Relaxed point defects in Hf2GaAl (I41md)

Each is one defect in a periodic cell, named by the atoms that it adds and removes. Nearby atoms may have rearranged, and its site needn't be the most stable one. Unless it was free, the lattice is the bulk crystal's, which may come from another functional.

One Hf vacancy (Al18Ga18Hf35), relaxed in r2SCAN:
71
Lattice="11.5345 0 0 -5.7672 -5.7672 10.1782 0 -23.0689 20.3564" pbc="T T T"
Hf 0 -3.797 3.788
Hf 3.706 -3.781 3.787
Hf 7.829 -3.781 3.787
Ga 3.831 -5.767 6.045
Ga 7.704 -5.767 6.045
Ga 0 -5.767 6.086
Hf 5.767 -3.867 6.73
Hf -1.903 -3.803 6.699
Hf 1.903 -3.803 6.699
Hf 3.853 -9.61 8.836
Hf 7.681 -9.61 8.836
Hf -3.827 -5.767 8.845
Hf 3.827 -5.767 8.845
Hf 0 -9.676 8.899
Hf 0 -5.767 8.853
Al -1.909 -7.702 9.533
Al 1.909 -7.702 9.533
Al 5.767 -7.682 9.538
Ga 5.767 -9.6 11.15
Ga -1.93 -9.606 11.183
Ga 1.93 -9.606 11.183
Hf 0 -11.534 11.805
Hf 3.87 -11.534 11.841
Hf 7.664 -11.534 11.841
Hf -3.843 -7.693 11.774
Hf 0 -7.684 11.818
Hf 3.843 -7.693 11.774
Hf -2.062 -13.521 13.965
Hf 2.062 -13.521 13.965
Hf 5.767 -13.505 13.966
Al 3.988 -15.69 14.593
Al 7.546 -15.69 14.593
Al 0 -15.285 14.647
Al 0 -11.534 14.6
Al -3.884 -11.534 14.653
Al 3.884 -11.534 14.653
Ga -1.947 -15.386 16.199
Ga 1.947 -15.386 16.199
Ga 5.767 -15.407 16.321
Hf 0 -17.302 16.9
Hf -3.864 -13.498 16.878
Hf 3.864 -13.498 16.878
Hf 0 -13.435 16.908
Hf 3.772 -17.302 17.041
Hf 7.762 -17.302 17.041
Hf -1.914 -19.226 19.015
Hf 1.914 -19.226 19.015
Hf 5.767 -19.161 19.077
Al 0 -21.154 19.716
Al 3.858 -21.134 19.712
Al 7.676 -21.134 19.712
Al 0 -17.302 19.731
Al -3.797 -17.302 19.797
Al 3.797 -17.302 19.797
Ga 3.84 -23.069 21.306
Ga 7.694 -23.069 21.306
Ga 0 -19.236 21.328
Ga 0 -23.069 21.369
Ga -3.837 -19.23 21.361
Ga 3.837 -19.23 21.361
Hf 5.767 -21.152 21.996
Hf -1.924 -21.143 21.952
Hf 1.924 -21.143 21.952
Hf -4.024 -23.069 24.1
Hf 4.024 -23.069 24.1
Al 5.767 -25.085 24.825
Al -1.779 -24.681 24.771
Al 1.779 -24.681 24.771
Ga -3.82 -24.985 26.377
Ga 3.82 -24.985 26.377
Ga 0 -24.963 26.499

One Ga vacancy (Al18Ga17Hf36), relaxed in r2SCAN:
71
Lattice="11.5345 0 0 -5.7672 -5.7672 10.1782 0 -23.0689 20.3564" pbc="T T T"
Hf 0 -3.841 3.752
Hf 3.834 -3.836 3.758
Hf 7.7 -3.836 3.758
Ga 3.85 -5.767 6.049
Ga 7.684 -5.767 6.049
Ga 0 -5.767 6.065
Hf -1.935 -3.848 6.74
Hf 1.935 -3.848 6.74
Hf 5.767 -3.855 6.772
Hf -3.794 -5.767 8.825
Hf 0 -5.767 8.845
Hf 3.794 -5.767 8.825
Hf 0 -9.66 8.859
Hf 3.886 -9.554 8.858
Hf 7.648 -9.554 8.858
Al -1.898 -7.701 9.551
Al 1.898 -7.701 9.551
Al 5.767 -7.579 9.622
Ga 5.767 -9.595 11.141
Ga -1.936 -9.614 11.151
Ga 1.936 -9.614 11.151
Hf 0 -11.534 11.8
Hf 3.86 -11.534 11.832
Hf 7.675 -11.534 11.832
Hf -3.848 -7.694 11.841
Hf 0 -7.694 11.829
Hf 3.848 -7.694 11.841
Hf -1.933 -13.466 13.936
Hf 1.933 -13.466 13.936
Hf 5.767 -13.461 13.93
Al 0 -15.382 14.643
Al -3.848 -11.534 14.643
Al 0 -11.534 14.625
Al 3.848 -11.534 14.643
Al 3.85 -15.381 14.65
Al 7.684 -15.381 14.65
Ga -1.918 -15.379 16.243
Ga 1.918 -15.379 16.243
Ga 5.767 -15.38 16.243
Hf 0 -17.302 16.908
Hf 3.85 -17.302 16.907
Hf 7.684 -17.302 16.907
Hf -3.832 -13.454 16.918
Hf 3.832 -13.454 16.918
Hf 0 -13.447 16.95
Hf -1.881 -19.282 19.036
Hf 1.881 -19.282 19.036
Hf 5.767 -19.176 19.037
Al 3.869 -21.135 19.729
Al 7.665 -21.135 19.729
Al -3.783 -17.302 19.719
Al 0 -17.302 19.721
Al 3.783 -17.302 19.719
Al 0 -21.257 19.8
Ga 3.828 -23.069 21.322
Ga 7.706 -23.069 21.322
Ga -3.831 -19.222 21.329
Ga 0 -19.241 21.319
Ga 3.831 -19.222 21.329
Hf -1.92 -21.142 22.019
Hf 1.92 -21.142 22.019
Hf 5.767 -21.142 22.007
Hf -3.821 -23.069 24.113
Hf 0 -23.069 24.081
Hf 3.821 -23.069 24.113
Al -1.917 -24.989 24.828
Al 1.917 -24.989 24.828
Al 5.767 -24.988 24.821
Ga -3.849 -24.991 26.421
Ga 0 -24.991 26.422
Ga 3.849 -24.991 26.421

One Al vacancy (Al17Ga18Hf36), relaxed in r2SCAN:
71
Lattice="11.5345 0 0 -5.7672 -5.7672 10.1782 0 -23.0689 20.3564" pbc="T T T"
Hf 3.999 -4.006 3.774
Hf 7.535 -4.006 3.774
Hf 0 -3.867 3.751
Ga 0 -5.767 6.066
Ga 3.867 -5.767 6.06
Ga 7.668 -5.767 6.06
Hf 5.767 -3.887 6.732
Hf -1.931 -3.857 6.755
Hf 1.931 -3.857 6.755
Hf 0 -9.624 8.833
Hf -3.83 -5.767 8.84
Hf 3.83 -5.767 8.84
Hf 3.851 -9.588 8.859
Hf 7.684 -9.588 8.859
Hf 0 -5.767 8.858
Al -1.907 -7.687 9.565
Al 1.907 -7.687 9.565
Al 5.767 -7.678 9.558
Ga -1.932 -9.617 11.141
Ga 1.932 -9.617 11.141
Ga 5.767 -9.614 11.146
Hf 0 -11.534 11.768
Hf 3.83 -11.534 11.832
Hf 7.705 -11.534 11.832
Hf -3.837 -7.693 11.809
Hf 0 -7.733 11.835
Hf 3.837 -7.693 11.809
Hf 5.767 -13.435 13.929
Hf -1.768 -13.296 13.952
Hf 1.768 -13.296 13.952
Al 3.803 -15.304 14.618
Al 7.732 -15.304 14.618
Al 0 -15.362 14.655
Al -3.841 -11.534 14.657
Al 3.841 -11.534 14.657
Ga 5.767 -15.356 16.209
Ga -1.919 -15.365 16.251
Ga 1.919 -15.365 16.251
Hf 0 -17.302 16.892
Hf 3.849 -17.302 16.868
Hf 7.685 -17.302 16.868
Hf -3.836 -13.445 16.933
Hf 0 -13.415 16.91
Hf 3.836 -13.445 16.933
Hf -1.917 -19.248 19.037
Hf 1.917 -19.248 19.037
Hf 5.767 -19.212 19.012
Al 0 -21.159 19.736
Al 3.86 -21.149 19.743
Al 7.675 -21.149 19.743
Al -3.83 -17.302 19.698
Al 0 -17.302 19.722
Al 3.83 -17.302 19.698
Ga -3.836 -19.219 21.319
Ga 0 -19.222 21.324
Ga 3.836 -19.219 21.319
Ga 0 -23.069 21.35
Ga 3.866 -23.069 21.35
Ga 7.669 -23.069 21.35
Hf -1.93 -21.143 21.987
Hf 1.93 -21.143 21.987
Hf 5.767 -21.104 22.013
Hf -3.836 -23.069 24.139
Hf 0 -23.069 24.143
Hf 3.836 -23.069 24.139
Al -1.964 -25.067 24.796
Al 1.964 -25.067 24.796
Al 5.767 -25.009 24.833
Ga -3.848 -25.005 26.429
Ga 0 -25.015 26.387
Ga 3.848 -25.005 26.429
